Relaxed structures: P-6m2 NbN(10-10) on P63mc BeO(11-20)

5 cells of NbN(10-10) on 2 of BeO(11-20), with [2-423] along [1-101]; the film is strained by +0.3% and −4.2% in the plane and +1.1% along its normal. The learned potential PET-MAD placed the film on the substrate, for up to three pairs of terminations. DFT then relaxed up to 6 Å on each side of the interface, with the rest of the substrate held and the rest of the film rigid, and the same atoms of each slab alone.

The strained slab of P-6m2 NbN(10-10) alone (25 N and 25 Nb atoms), relaxed in r2SCAN+rVV10:
50
Lattice="4.3662 4.657 0 -4.3662 4.657 0 0 0 25.6" pbc="T T F"
N 1.135 1.323 7.29
N -1.485 2.254 7.29
N 2.008 4.117 7.29
N -0.612 5.048 7.29
N 0.262 7.842 7.29
Nb 0.262 3.186 7.919
Nb -2.358 4.118 7.919
Nb 3.755 5.049 7.919
Nb 1.135 5.98 7.919
Nb -1.485 6.912 7.919
N 1.572 2.722 9.678
N -1.047 3.653 9.678
N -3.667 4.585 9.678
N 2.446 5.516 9.678
N -0.174 6.447 9.678
Nb -0.174 1.79 10.547
Nb 3.319 3.653 10.547
Nb 0.699 4.584 10.547
Nb -1.921 5.516 10.547
Nb 1.572 7.379 10.547
N 1.137 1.327 12.274
N -1.483 2.258 12.274
N 2.01 4.121 12.274
N -0.61 5.052 12.274
N 0.264 7.846 12.274
Nb 0.263 3.188 13.144
Nb -2.357 4.12 13.144
Nb 3.756 5.051 13.144
Nb 1.136 5.982 13.144
Nb -1.484 6.914 13.144
N 1.571 2.723 14.861
N -1.048 3.654 14.861
N -3.668 4.586 14.861
N 2.444 5.517 14.861
N -0.175 6.448 14.861
Nb -0.175 1.791 15.733
Nb 3.318 3.654 15.733
Nb 0.698 4.585 15.733
Nb -1.921 5.517 15.733
Nb 1.571 7.379 15.733
N 1.134 1.326 17.425
N -1.486 2.257 17.425
N 2.007 4.12 17.425
N -0.613 5.052 17.425
N 0.261 7.846 17.425
Nb 0.262 3.189 18.305
Nb -2.358 4.12 18.305
Nb 3.755 5.052 18.305
Nb 1.135 5.983 18.305
Nb -1.485 6.914 18.305
